Relaxed surfaces of LaNiSi (I41md)

Miller indices refer to the conventional cell with roughly a = 4.2 Å, c = 14.1 Å. A slab's termination, or an adsorbate's site, needn't be the most stable one. Unless it was free, the lattice is the bulk crystal's, which may come from another functional.

A (105) slab (10 La, 10 Ni and 10 Si atoms), relaxed in r2SCAN with the first 9 atoms held:
30
Lattice="4.1928 0 0 -2.0964 12.5893 0 0 0 25.8627" pbc="T T F"
Si 2.096 1.671 11.076
Ni 2.096 10.148 12.464
La 0 7.705 12.577
Si 2.096 5.348 12.818
Ni 2.096 2.981 13.045
La 0 0.538 13.158
Si 0 10.769 13.398
Ni 2.096 6.657 14.787
La 0 4.214 14.899
La 2.096 2.027 7.99
Ni 0 4.59 8.114
Si 2.096 12.355 8.223
La 0 7.533 8.544
Si 2.096 5.127 8.688
Ni 2.096 10.1 8.676
Ni 0 1.12 10.078
La 0 11.155 10.262
Si 2.096 8.756 10.524
Ni 2.096 6.44 10.622
La 0 4.027 10.867
Si 2.096 1.859 15.176
Ni 0 12.128 15.339
La 2.096 9.566 15.502
Si 0 7.151 15.766
Ni 2.096 3.122 17.187
La 0 0.781 17.311
Si 0 11.004 17.277
Ni 0 8.74 17.357
La 2.096 6.166 17.823
Si 0 3.805 17.865

A (104) slab (16 La, 16 Ni and 16 Si atoms), relaxed in r2SCAN with the first 18 atoms held:
48
Lattice="4.1928 0 0 0 21.8114 0 0 0 26.3626" pbc="T T F"
Si 2.096 2.735 11.363
Si 0 19.094 11.363
Ni 2.096 11.312 11.841
Ni 0 16.765 11.841
La 0 8.895 12.213
La 2.096 14.348 12.213
Si 2.096 6.576 12.704
Si 0 12.029 12.704
Ni 2.096 4.247 13.181
Ni 0 20.605 13.181
La 0 1.83 13.553
La 2.096 18.188 13.553
Si 0 15.87 14.044
Si 2.096 21.323 14.044
Ni 2.096 8.088 14.522
Ni 0 13.541 14.522
La 0 5.671 14.894
La 2.096 11.124 14.894
La 2.096 2.738 8.224
Ni 0 5.201 8.171
La 0 8.06 8.414
Si 0 0.541 8.682
Si 2.096 5.809 8.669
Ni 2.096 14.688 9.447
Ni 0 20.169 9.369
La 2.096 17.646 9.565
La 0 12.098 9.661
Si 2.096 9.782 10.004
Si 0 15.276 10.004
Ni 0 2.061 10.419
Ni 2.096 7.428 10.405
La 2.096 21.412 10.852
La 0 4.999 10.968
Si 2.096 3.381 15.409
Si 0 8.704 15.409
Ni 2.096 1.088 15.783
Ni 0 17.236 15.963
La 2.096 14.948 16.3
La 0 20.27 16.269
Si 0 12.637 16.596
Si 2.096 17.935 16.691
Ni 0 10.395 16.868
Ni 2.096 4.828 17.293
La 0 2.524 17.613
La 2.096 7.954 17.564
Si 2.096 0.14 17.78
Si 0 5.581 17.881
Ni 2.096 19.745 18.064

A (314) slab (18 La, 18 Ni and 18 Si atoms), relaxed in r2SCAN with the first 22 atoms held:
54
Lattice="7.5766 0 0 2.3203 13.0543 0 0 0 27.4132" pbc="T T F"
La 2.598 2.905 11.538
Si 5.369 4.432 11.765
Ni 4.917 9.226 11.985
La 7.547 10.779 12.158
Si 1.581 5.779 12.384
Ni 7.545 4.046 12.605
La 3.758 12.125 12.777
Si 4.209 0.599 13.004
Ni 3.757 5.392 13.225
La 6.386 6.945 13.397
Si 0.421 1.945 13.623
Ni 6.385 0.212 13.844
La 2.598 8.292 14.016
Si 5.369 9.819 14.243
Ni 2.597 1.558 14.464
La 5.226 3.111 14.636
Si 9.158 11.166 14.863
Ni 7.545 9.432 15.084
La 1.438 4.458 15.256
Si 4.209 5.985 15.482
Ni 3.757 10.779 15.703
La 6.386 12.332 15.875
La 3.956 1.445 7.982
Si 6.651 2.987 8.391
Ni 1.193 2.466 8.841
Si 2.767 4.122 8.788
La 5.033 10.596 9.251
Si 7.72 12.186 9.431
Ni 4.939 3.903 9.512
La 7.622 5.544 9.685
Si 1.596 0.395 9.824
Ni 2.319 11.72 10.083
La 3.755 6.642 10.294
Si 6.509 8.249 10.63
Ni 3.716 0.017 10.731
La 6.452 1.551 11.025
Si 2.736 9.61 11.092
Ni 8.731 7.885 11.328
Si 7.923 7.395 16.226
La 0.251 0.701 16.509
Ni 6.296 5.691 16.501
Si 3.09 2.155 16.652
Ni 2.534 6.961 16.679
La 5.184 8.505 17.014
Si 6.719 3.619 17.456
Ni 5.135 1.946 17.735
La 8.987 10.041 17.715
Ni 1.339 3.044 17.844
Si 4.225 11.309 17.888
La 3.922 4.643 18.143
Ni 6.324 11.449 18.721
Si 7.991 12.977 18.663
Ni 2.513 12.235 19.033
La 2.784 0.762 19.323

A (215) slab (14 La, 14 Ni and 14 Si atoms), relaxed in r2SCAN with the first 16 atoms held:
42
Lattice="9.3754 0 0 -4.6877 8.4018 0 0 0 26.4571" pbc="T T F"
Si 6.563 0.144 11.094
Ni 4.688 1.598 11.246
La 7.5 3.166 11.321
Si 0.938 4.606 11.483
Ni 1.875 6.583 12.413
La 4.688 8.151 12.488
Si 2.813 1.19 12.65
Ni 0.938 2.644 12.802
La 3.75 4.212 12.877
Si -2.813 5.652 13.039
La 5.625 0.796 14.044
Ni -1.875 7.629 13.969
Si -0.938 2.236 14.206
Ni 6.563 3.69 14.358
La 0 5.258 14.433
Si 2.813 6.698 14.595
La -2.607 5.104 8
Si 0.136 6.5 8.178
La 5.761 1.063 8.335
Si -0.95 2.56 8.52
Ni -1.82 7.647 8.455
Ni 0.05 4.486 9.266
La 2.823 6.059 9.436
Ni 8.39 0.576 9.637
Si -3.828 7.586 9.553
La 1.925 2.128 9.731
Si 4.767 3.553 9.892
Ni 5.618 5.56 10.811
La -0.937 7.127 11.046
Ni 8.32 0.281 15.47
La 1.939 1.809 15.687
Si 4.716 3.388 15.799
Ni 2.881 4.793 15.98
La 5.58 6.328 15.984
Si -1.011 7.674 16.121
Ni 4.682 1.255 16.621
La 7.554 3.068 17.159
Si 1.119 4.321 17.312
Ni -0.605 5.782 17.285
Si 9.084 0.516 17.536
La 1.738 7.319 17.489
Ni 0.5 2.429 18.318

A (100) slab (10 La, 10 Ni and 10 Si atoms), relaxed in r2SCAN:
30
Lattice="4.1928 0 0 0 13.945 0 0 0 24.0257" pbc="T T F"
Si 2.096 9.174 7.746
Ni 0 8.243 7.799
La 2.096 3.776 7.933
Si 0 6.025 8.032
La 0 13.67 7.993
Ni 2.096 11.443 8.11
Ni 2.096 1.22 9.604
Si 0 2.337 9.757
Ni 0 4.689 9.899
La 0 10.408 9.877
Si 2.096 12.831 9.975
La 2.096 7.044 10.054
La 2.096 3.352 12.013
Si 0 5.722 12.013
Ni 0 8.211 12.013
Si 2.096 9.42 12.013
Ni 2.096 11.756 12.013
La 0 13.943 12.013
La 2.096 7.044 13.972
Ni 0 4.689 14.127
La 0 10.408 14.149
Si 2.096 12.831 14.05
Si 0 2.337 14.269
Ni 2.096 1.22 14.422
Ni 2.096 11.443 15.916
Si 0 6.025 15.994
La 0 13.67 16.033
La 2.096 3.776 16.093
Ni 0 8.243 16.227
Si 2.096 9.174 16.28

A (213) slab (12 La, 12 Ni and 12 Si atoms), relaxed in r2SCAN with the first 16 atoms held:
36
Lattice="7.5766 0 0 1.1601 9.3034 0 0 0 25.6752" pbc="T T F"
Ni 3.757 0.476 10.899
La 6.386 2.038 10.863
La 2.598 3.455 11.298
Si 5.369 4.999 11.319
Si 1.581 6.417 11.754
Ni 7.545 4.728 12.204
Ni 3.757 6.145 12.638
La 6.386 7.707 12.602
La 2.598 9.124 13.037
Si 4.209 1.365 13.058
Si 0.421 2.782 13.493
Ni 6.385 1.093 13.943
La 5.226 4.072 14.341
Ni 2.597 2.511 14.377
La 1.438 5.49 14.776
Si 4.209 7.034 14.797
La 3.927 1.515 7.983
Si 6.65 3.16 8.111
Si 2.753 4.29 8.417
Ni 1.17 2.662 8.661
Ni 4.93 4.166 9.139
La 7.623 5.838 9.106
La 3.758 6.998 9.564
Si 6.498 8.636 9.69
Si 1.595 0.746 9.944
Ni 1.162 8.365 10.42
Si 7.938 8.527 15.324
Ni 6.322 6.891 15.796
Ni 2.533 8.132 15.877
La 4.033 0.396 15.987
La 0.254 2.023 16.471
Si 3.079 3.29 16.482
Si 6.851 5.044 17.027
Ni 5.175 3.551 17.289
Ni 1.374 4.363 17.498
La 3.964 5.974 17.594

A (301) slab (16 La, 16 Ni and 16 Si atoms), relaxed in r2SCAN with the first 18 atoms held:
48
Lattice="4.1928 0 0 -2.0964 21.0222 0 0 0 26.4175" pbc="T T F"
Si 0 16.003 11.186
Ni 0 18.356 11.422
La 2.096 20.572 11.644
La 2.096 3.018 11.992
Si 0 5.387 12.229
Ni 0 7.74 12.465
Si 2.096 8.856 12.577
Ni 2.096 11.209 12.813
La 0 13.425 13.035
La 2.096 16.894 13.383
Si 0 19.263 13.62
Ni 2.096 0.593 13.856
Si 0 1.709 13.968
Ni 0 4.062 14.203
La 2.096 6.278 14.426
La 0 9.747 14.773
Si 2.096 12.116 15.011
Ni 2.096 14.469 15.246
La 2.096 3.633 8.009
Si 0 5.902 8.246
Ni 0 8.157 8.226
Si 2.096 9.115 8.298
Ni 2.096 11.343 8.901
La 0 13.625 9.064
La 2.096 17.513 9.349
Si 0 19.77 9.576
Ni 2.096 1.045 9.652
Si 0 2.11 9.732
Ni 0 4.452 10.034
La 2.096 6.778 10.339
La 0 10.119 10.52
Ni 2.096 14.893 10.847
Si 2.096 12.509 10.905
Si 0 15.582 15.452
Ni 0 17.955 15.611
La 2.096 20.283 15.749
La 2.096 2.568 16.205
Si 0 4.974 16.339
Ni 2.096 10.588 16.691
Ni 0 7.229 16.891
Si 2.096 8.291 16.883
La 0 12.854 16.985
La 2.096 16.785 17.409
Si 0 19.06 17.636
Ni 2.096 0.231 18.092
Ni 0 3.457 18.085
Si 0 1.163 18.235
La 2.096 5.629 18.42

A (301) slab (32 La, 32 Ni and 32 Si atoms), relaxed in r2SCAN with the first 36 atoms held:
96
Lattice="8.3857 0 0 -2.0964 21.0222 0 0 0 26.7651" pbc="T T F"
Ni 2.096 14.887 11.422
Ni 6.289 14.887 11.422
Si 0 16.003 11.534
Si 4.193 16.003 11.534
Ni 0 18.356 11.77
Ni 4.193 18.356 11.77
La 2.096 20.572 11.992
La 6.289 20.572 11.992
La 2.096 3.018 12.34
La 6.289 3.018 12.34
Si 0 5.387 12.577
Si 4.193 5.387 12.577
Ni 0 7.74 12.813
Ni 4.193 7.74 12.813
Si 2.096 8.856 12.925
Si 6.289 8.856 12.925
Ni 2.096 11.209 13.16
Ni 6.289 11.209 13.16
La 0 13.425 13.383
La 4.193 13.425 13.383
La 2.096 16.894 13.73
La 6.289 16.894 13.73
Si 0 19.263 13.968
Si 4.193 19.263 13.968
Ni 2.096 0.593 14.203
Ni 6.289 0.593 14.203
Si 0 1.709 14.315
Si 4.193 1.709 14.315
Ni 0 4.062 14.551
Ni 4.193 4.062 14.551
La 2.096 6.278 14.773
La 6.289 6.278 14.773
La 0 9.747 15.121
La 4.193 9.747 15.121
Si 2.096 12.116 15.358
Si 6.289 12.116 15.358
La 6.289 20.955 8.176
La 2.12 3.764 8.352
La 6.265 3.766 8.354
Si 0.002 5.99 8.606
Si 4.191 6.008 8.559
Ni -0.002 8.236 8.58
Ni 4.195 8.246 8.57
Si 6.289 9.179 8.646
Si 2.096 9.178 8.654
Ni 2.098 11.4 9.262
Ni 6.287 11.397 9.263
La 0.004 13.611 9.431
La 4.189 13.615 9.433
La 6.29 17.411 9.754
La 2.096 17.478 9.763
Ni 2.063 1.087 9.875
Ni 6.323 1.086 9.875
Si -0.064 19.739 9.881
Si 4.256 19.738 9.881
Si 4.193 2.126 10.047
Si 0 2.235 10.047
Ni -0.001 4.53 10.388
Ni 4.193 4.514 10.353
La 2.108 6.805 10.692
La 6.278 6.809 10.69
La 0 10.135 10.888
La 4.193 10.143 10.896
Si 2.095 12.524 11.281
Si 6.29 12.524 11.279
Ni 2.097 14.432 15.921
Ni 6.288 14.444 15.901
Si 0.001 15.563 15.875
Si 4.192 15.569 15.873
Ni 0.002 17.93 15.949
Ni 4.191 17.935 15.958
La 2.09 20.269 16.079
La 6.296 20.273 16.077
La 6.29 2.571 16.593
La 2.095 2.661 16.649
Si -0.048 5.011 16.705
Si 4.242 5.013 16.704
Ni 2.099 10.509 17.031
Ni 6.287 10.584 17.037
Ni -0.026 7.265 17.134
Ni 4.219 7.267 17.136
Si 2.096 8.193 17.162
Si 6.29 8.31 17.189
La 0.002 12.795 17.38
La 4.192 12.8 17.378
La 2.092 16.802 17.826
La 6.293 16.8 17.83
Si -0.005 19.052 17.971
Si 4.196 19.055 17.973
Ni -0.137 3.407 18.346
Ni 4.328 3.406 18.343
Ni 2.094 0.235 18.382
Ni 6.289 0.218 18.425
Si -0.003 1.125 18.583
Si 4.193 1.124 18.579
La 6.288 5.743 18.769

A (107) slab (12 La, 12 Ni and 12 Si atoms), relaxed in r2SCAN with the first 16 atoms held:
36
Lattice="4.1928 0 0 -2.0964 16.2471 0 0 0 26.1986" pbc="T T F"
Si 0 8.886 11.082
La 2.096 11.254 11.181
Ni 0 13.688 11.419
Si 0 16.063 11.532
La 0 2.183 11.631
Ni 2.096 4.617 11.869
Si 0 5.099 12.882
La 2.096 7.467 12.981
Ni 0 9.901 13.218
Si 0 12.275 13.332
La 2.096 14.643 13.43
Ni 2.096 0.83 13.668
Si 0 1.312 14.681
La 2.096 3.68 14.78
Ni 0 6.113 15.017
Si 0 8.488 15.131
Si 2.096 7.537 8.013
La 0 9.791 8.081
Ni 2.096 5.278 8.162
Ni 2.096 12.285 8.609
Si 0 12.744 9.259
La 2.096 15.14 9.405
Si 2.096 3.631 9.728
La 0 5.97 9.789
Ni 2.096 1.347 9.856
Ni 2.096 8.568 10.029
La 2.096 10.885 15.148
Ni 0 13.34 15.475
Ni 0 2.525 16.549
Si 2.096 13.858 16.468
La 2.096 0.032 16.579
Si 0 4.762 16.801
La 2.096 7.115 17.102
Ni 0 9.429 17.282
Si 2.096 10.001 18.045
La 0 12.26 18.139

A (109) slab (16 La, 16 Ni and 16 Si atoms), relaxed in r2SCAN with the first 20 atoms held:
48
Lattice="4.1928 0 0 -2.0964 20.1148 0 0 0 28.266" pbc="T T F"
Si 0 15.48 11.779
La 2.096 17.83 12.089
Ni 2.096 11.158 12.18
Ni 2.096 0.118 12.543
Si 2.096 2.473 12.869
La 0 4.822 13.179
Si 0 11.547 13.232
La 2.096 13.897 13.542
Ni 2.096 7.225 13.634
Ni 0 16.3 13.997
Si 0 18.655 14.322
La 0 0.89 14.633
Si 0 7.614 14.686
La 2.096 9.964 14.996
Ni 2.096 3.292 15.087
Ni 0 12.367 15.45
Si 0 14.722 15.776
Si 0 3.681 16.139
La 2.096 17.072 16.086
La 2.096 6.031 16.449
Ni 0 3.658 8.102
Si 2.096 3.697 8.907
La 0 6.079 9.101
Ni 2.096 19.238 9.6
Ni 2.096 8.112 9.99
Si 2.096 10.4 10.008
La 0 12.631 10.298
Si 0 19.515 10.393
La 0 1.804 10.486
Ni 2.096 4.071 11.13
Ni 2.096 15.017 11.088
Si 2.096 6.336 11.44
La 0 8.758 11.768
Ni 0 19.405 16.567
Ni 0 8.442 16.898
Si 0 10.791 17.24
La 2.096 13.151 17.564
Si 2.096 19.712 17.61
La 2.096 1.986 17.928
Ni 0 15.464 18.038
Ni 0 4.509 18.333
Si 0 6.852 18.666
La 2.096 9.151 18.829
Si 2.096 15.953 18.878
La 0 18.234 19.372
Ni 0 0.77 19.529
Si 0 2.994 20.026
La 2.096 5.227 20.294

A (109) slab (16 La, 16 Ni and 16 Si atoms), relaxed in r2SCAN with the first 17 atoms held:
48
Lattice="4.1928 0 0 -2.0964 20.1148 0 0 0 27.176" pbc="T T F"
La 0 8.755 11.726
Si 0 15.48 11.779
La 2.096 17.83 12.089
Ni 2.096 11.158 12.18
Ni 2.096 0.118 12.543
Si 2.096 2.473 12.869
La 0 4.822 13.179
Si 0 11.547 13.232
La 2.096 13.897 13.542
Ni 2.096 7.225 13.634
Ni 0 16.3 13.997
Si 0 18.655 14.322
La 0 0.89 14.633
Si 0 7.614 14.686
La 2.096 9.964 14.996
Ni 2.096 3.292 15.087
Ni 0 12.367 15.45
Ni 0 3.52 8.119
Ni 2.096 12.143 8.562
Si 2.096 14.403 8.621
La 0 16.633 8.848
Si 2.096 3.62 8.909
La 0 5.98 9.109
Ni 2.096 18.985 9.635
Si 2.096 10.351 9.95
Ni 2.096 8.07 9.957
La 0 12.682 10.251
Si 0 19.422 10.324
La 0 1.755 10.499
Ni 2.096 15.242 10.722
Ni 2.096 4.061 11.124
Si 2.096 6.328 11.446
Si 0 14.696 15.785
La 2.096 17.082 16.003
Si 0 3.571 16.129
La 2.096 5.954 16.471
Ni 0 19.495 16.553
Ni 0 8.449 16.874
Si 0 10.772 17.221
La 2.096 13.136 17.557
Si 2.096 19.911 17.582
La 2.096 2.172 17.928
Ni 0 15.451 18.001
Ni 0 4.711 18.068
Si 0 6.936 18.567
Si 2.096 15.926 18.823
La 2.096 9.157 18.864
La 0 18.156 19.124

A (305) slab (18 La, 18 Ni and 18 Si atoms), relaxed in r2SCAN with the first 20 atoms held:
54
Lattice="4.1928 0 0 -2.0964 23.3969 0 0 0 28.0055" pbc="T T F"
La 0 8.382 11.751
Si 2.096 22.679 11.881
Ni 0 5.452 12.628
La 2.096 19.611 12.688
Si 2.096 10.511 12.818
Ni 0 1.396 12.94
La 2.096 15.555 13.001
Si 2.096 6.455 13.13
La 2.096 3.387 13.938
Ni 2.096 12.624 13.877
Si 0 17.683 14.068
Ni 2.096 8.568 14.19
La 0 22.728 14.25
Si 0 13.627 14.38
Ni 0 19.797 15.127
La 0 10.56 15.187
Si 0 1.459 15.317
Ni 0 15.741 15.439
La 0 6.504 15.5
Si 2.096 20.8 15.629
Si 0 5.499 8.124
La 0 10.459 8.178
Ni 0 7.527 8.897
Si 2.096 12.438 9.233
Si 2.096 8.423 9.314
Ni 0 3.624 9.365
La 2.096 17.539 9.421
Ni 2.096 14.567 10.104
La 2.096 5.294 10.31
Si 0 19.581 10.441
La 2.096 1.195 10.495
Ni 2.096 10.474 10.451
Si 0 15.524 10.558
Ni 0 21.703 11.379
La 0 12.516 11.517
Si 0 3.268 11.616
Ni 0 17.592 11.65
La 2.096 17.741 16.342
Si 2.096 8.693 16.509
Ni 0 3.475 16.558
Ni 2.096 22.894 16.629
La 2.096 13.587 16.775
Si 2.096 4.461 16.96
La 2.096 1.495 17.534
Ni 2.096 6.671 17.579
Si 0 15.853 17.729
Ni 2.096 10.588 17.851
La 0 20.783 17.971
Si 0 11.578 18.275
La 0 8.575 18.693
Ni 0 13.825 18.806
Ni 0 17.772 19.018
Si 2.096 18.647 19.256
La 2.096 15.691 19.911

A (1 0 11) slab (18 La, 18 Ni and 18 Si atoms), relaxed in r2SCAN with the first 23 atoms held:
54
Lattice="4.1928 0 0 -2.0964 24.0916 0 0 0 28.3897" pbc="T T F"
Si 0 17.765 11.927
La 2.096 9.049 12.075
La 2.096 20.091 12.379
Ni 0 11.42 12.674
Si 0 2.709 12.838
Ni 0 22.462 12.977
Si 0 13.751 13.141
La 2.096 5.035 13.289
La 2.096 16.078 13.592
Ni 0 7.407 13.887
Si 2.096 22.787 14.051
Ni 0 18.449 14.191
Si 0 9.738 14.354
La 2.096 1.022 14.502
La 2.096 12.064 14.806
Ni 0 3.393 15.101
Si 2.096 18.774 15.264
Ni 0 14.436 15.404
Si 0 5.724 15.568
La 0 21.1 15.716
La 2.096 8.051 16.019
Ni 2.096 23.471 16.314
Si 2.096 14.76 16.478
Ni 2.096 3.532 8.204
Si 2.096 5.797 8.406
La 0 8.038 8.776
Ni 0 23.525 9.305
Si 2.096 1.691 9.533
Ni 2.096 10.425 9.674
La 0 3.993 9.947
Si 0 10.784 10.393
Ni 2.096 6.539 10.549
Ni 0 19.567 10.551
Si 0 21.804 10.772
La 2.096 13.134 10.903
La 0 0.004 11.125
Si 0 6.719 11.613
Ni 2.096 2.362 11.748
Ni 0 15.499 11.712
Ni 0 10.392 16.633
Si 0 1.666 16.79
La 0 17.195 16.915
La 2.096 4.022 17.151
Ni 2.096 19.676 17.304
Si 2.096 10.712 17.721
Ni 0 6.391 17.836
Si 2.096 21.852 17.867
La 0 13.007 17.95
La 2.096 0.018 18.534
Si 2.096 6.658 18.91
Ni 0 2.268 19.069
La 0 8.944 19.202
Si 2.096 2.715 19.914
La 0 4.87 20.398

A (110) slab (10 La, 10 Ni and 10 Si atoms), relaxed in r2SCAN:
30
Lattice="5.9296 0 0 -2.9648 6.9725 0 0 0 28.9815" pbc="T T F"
La -1.339 3.409 7.939
Si 1.621 2.324 7.997
Ni 1.288 4.531 8.081
Ni 3.087 1.184 9.272
Si -0.078 5.891 9.304
La 2.881 6.947 9.259
Ni -1.548 4.743 10.686
Si 4.471 2.358 10.798
La 1.502 3.488 10.851
Si 2.978 5.875 12.239
La 2.951 0.007 12.283
Ni 0.006 1.257 12.262
Ni 1.476 4.735 13.724
Si 1.477 2.355 13.765
La 4.432 3.475 13.755
Si -0.006 5.841 15.216
La 2.95 6.962 15.226
Ni 2.959 1.249 15.258
Si 4.46 2.388 16.742
La 1.468 3.494 16.698
Ni -1.477 4.743 16.719
La 2.984 0.002 18.13
Si 2.989 5.844 18.183
Ni -0.066 1.257 18.296
Si 1.404 2.405 19.677
La 4.363 3.461 19.723
Ni 1.604 4.67 19.709
Ni 2.771 1.045 20.9
Si 0.139 5.81 20.984
La -2.822 6.895 21.042
